Relaxed structures from a DFT study of CH3C(C)C adsorbed on Ir(111)

They can include metastable forms and reference structures, such as a clean host or a free molecule. Learned potentials proposed many of the starting structures, and made any amorphous part.

A slab (C4H3Ir96), relaxed in rev-vdW-DF2 with the first 64 atoms held:
103
Lattice="10.9144 0 0 -5.4572 9.4522 0 0 0 27.5" pbc="T T F"
Ir 1.364 0.788 6
Ir 4.093 0.788 6
Ir 6.822 0.788 6
Ir 9.55 0.788 6
Ir 0 3.151 6
Ir 2.729 3.151 6
Ir 5.457 3.151 6
Ir 8.186 3.151 6
Ir -1.364 5.514 6
Ir 1.364 5.514 6
Ir 4.093 5.514 6
Ir 6.822 5.514 6
Ir -2.729 7.877 6
Ir 0 7.877 6
Ir 2.729 7.877 6
Ir 5.457 7.877 6
Ir 0 0 8.228
Ir 2.729 0 8.228
Ir 5.457 0 8.228
Ir 8.186 0 8.228
Ir -1.364 2.363 8.228
Ir 1.364 2.363 8.228
Ir 4.093 2.363 8.228
Ir 6.822 2.363 8.228
Ir -2.729 4.726 8.228
Ir 0 4.726 8.228
Ir 2.729 4.726 8.228
Ir 5.457 4.726 8.228
Ir -4.093 7.089 8.228
Ir -1.364 7.089 8.228
Ir 1.364 7.089 8.228
Ir 4.093 7.089 8.228
Ir 0 1.575 10.456
Ir 2.729 1.575 10.456
Ir 5.457 1.575 10.456
Ir 8.186 1.575 10.456
Ir -1.364 3.938 10.456
Ir 1.364 3.938 10.456
Ir 4.093 3.938 10.456
Ir 6.822 3.938 10.456
Ir -2.729 6.301 10.456
Ir 0 6.301 10.456
Ir 2.729 6.301 10.456
Ir 5.457 6.301 10.456
Ir -4.093 8.665 10.456
Ir -1.364 8.665 10.456
Ir 1.364 8.665 10.456
Ir 4.093 8.665 10.456
Ir 1.364 0.788 12.684
Ir 4.093 0.788 12.684
Ir 6.822 0.788 12.684
Ir 9.55 0.788 12.684
Ir 0 3.151 12.684
Ir 2.729 3.151 12.684
Ir 5.457 3.151 12.684
Ir 8.186 3.151 12.684
Ir -1.364 5.514 12.684
Ir 1.364 5.514 12.684
Ir 4.093 5.514 12.684
Ir 6.822 5.514 12.684
Ir -2.729 7.877 12.684
Ir 0 7.877 12.684
Ir 2.729 7.877 12.684
Ir 5.457 7.877 12.684
Ir 0.009 0.021 14.927
Ir 5.466 0.02 14.916
Ir 8.193 0.008 14.898
Ir -1.351 2.358 14.924
Ir 1.357 2.367 14.874
Ir 4.106 2.363 14.873
Ir 6.814 2.356 14.92
Ir 0.001 4.716 14.886
Ir 2.73 4.708 14.929
Ir 5.463 4.711 14.893
Ir 8.188 4.71 14.899
Ir -1.357 7.084 14.892
Ir 1.368 7.094 14.905
Ir 4.095 7.094 14.898
Ir 6.817 7.084 14.892
Ir -2.72 9.437 14.883
Ir 2.747 1.457 17.032
Ir 8.199 1.564 17.105
Ir -1.387 3.957 17.082
Ir 6.864 3.95 17.08
Ir -2.72 6.293 17.08
Ir 0.016 6.291 17.086
Ir 2.738 6.338 17.085
Ir 5.462 6.292 17.081
Ir -4.08 8.6 17.072
Ir -1.342 8.598 17.07
Ir 1.373 8.68 17.095
Ir 4.11 8.677 17.091
Ir 1.368 4.011 17.159
Ir 4.1 4.018 17.163
Ir 0.014 1.574 17.259
Ir 5.474 1.573 17.264
C 1.532 2.468 18.403
C 3.964 2.47 18.405
C 2.747 2.012 19.111
H 1.853 0.434 20.258
H 3.65 0.442 20.259
C 2.749 1.071 20.272
H 2.745 1.653 21.208

A slab (C4H3Ir96), relaxed in rev-vdW-DF2 with the first 64 atoms held:
103
Lattice="10.9144 0 0 -5.4572 9.4522 0 0 0 27.5" pbc="T T F"
Ir 1.364 0.788 6
Ir 4.093 0.788 6
Ir 6.822 0.788 6
Ir 9.55 0.788 6
Ir 0 3.151 6
Ir 2.729 3.151 6
Ir 5.457 3.151 6
Ir 8.186 3.151 6
Ir -1.364 5.514 6
Ir 1.364 5.514 6
Ir 4.093 5.514 6
Ir 6.822 5.514 6
Ir -2.729 7.877 6
Ir 0 7.877 6
Ir 2.729 7.877 6
Ir 5.457 7.877 6
Ir 0 0 8.228
Ir 2.729 0 8.228
Ir 5.457 0 8.228
Ir 8.186 0 8.228
Ir -1.364 2.363 8.228
Ir 1.364 2.363 8.228
Ir 4.093 2.363 8.228
Ir 6.822 2.363 8.228
Ir -2.729 4.726 8.228
Ir 0 4.726 8.228
Ir 2.729 4.726 8.228
Ir 5.457 4.726 8.228
Ir -4.093 7.089 8.228
Ir -1.364 7.089 8.228
Ir 1.364 7.089 8.228
Ir 4.093 7.089 8.228
Ir 0 1.575 10.456
Ir 2.729 1.575 10.456
Ir 5.457 1.575 10.456
Ir 8.186 1.575 10.456
Ir -1.364 3.938 10.456
Ir 1.364 3.938 10.456
Ir 4.093 3.938 10.456
Ir 6.822 3.938 10.456
Ir -2.729 6.301 10.456
Ir 0 6.301 10.456
Ir 2.729 6.301 10.456
Ir 5.457 6.301 10.456
Ir -4.093 8.665 10.456
Ir -1.364 8.665 10.456
Ir 1.364 8.665 10.456
Ir 4.093 8.665 10.456
Ir 1.364 0.788 12.684
Ir 4.093 0.788 12.684
Ir 6.822 0.788 12.684
Ir 9.55 0.788 12.684
Ir 0 3.151 12.684
Ir 2.729 3.151 12.684
Ir 5.457 3.151 12.684
Ir 8.186 3.151 12.684
Ir -1.364 5.514 12.684
Ir 1.364 5.514 12.684
Ir 4.093 5.514 12.684
Ir 6.822 5.514 12.684
Ir -2.729 7.877 12.684
Ir 0 7.877 12.684
Ir 2.729 7.877 12.684
Ir 5.457 7.877 12.684
Ir 5.454 0.004 14.913
Ir 8.181 0 14.896
Ir -1.367 2.371 14.896
Ir 1.356 2.373 14.889
Ir 4.102 2.364 14.876
Ir 6.821 2.366 14.889
Ir -2.717 4.729 14.904
Ir 0.019 4.723 14.925
Ir 2.733 4.709 14.916
Ir 5.465 4.715 14.892
Ir -4.083 7.079 14.897
Ir -1.355 7.105 14.925
Ir 1.36 7.084 14.909
Ir 4.092 7.077 14.896
Ir -5.454 9.449 14.898
Ir -2.72 9.438 14.891
Ir 2.607 1.5 17.067
Ir -0.065 1.556 17.071
Ir 8.17 1.579 17.082
Ir -1.346 3.929 17.089
Ir 6.833 3.931 17.072
Ir -2.721 6.308 17.087
Ir 0.007 6.296 17.099
Ir 2.73 6.332 17.086
Ir 5.466 6.265 17.075
Ir -4.128 8.612 17.072
Ir 1.411 8.635 17.09
Ir 4.104 8.65 17.081
Ir 5.515 1.559 17.166
Ir 4.121 3.971 17.169
Ir 1.375 3.929 17.278
Ir -1.352 8.663 17.27
C 4.118 0.963 18.439
C 2.898 3.072 18.443
C 3.103 1.781 19.134
H 2.197 0.221 20.294
C 2.301 1.315 20.305
H 1.306 1.783 20.303
H 2.815 1.603 21.237
